Relaxed crystal structures

Tl3TeO3F3 (Cm), relaxed in r2SCAN:
{"group": "Cm", "cell": {"a": 11.01, "b": 6.043, "c": 7.025, "beta": 124.4}, "sites": [["Tl", "2a", 0, 0, 0], ["Tl", "2a", 0.2123, 0, 0.633], ["Tl", "2a", 0.4559, 0, 0.4226], ["Te", "2a", 0.7395, 0, 0.1921], ["O", "2a", 0.938, 0, 0.3085], ["O", "4b", 0.2309, 0.2567, 0.344], ["F", "2a", 0.523, 0, 0.9923], ["F", "4b", 0.2066, 0.2939, 0.9494]]}
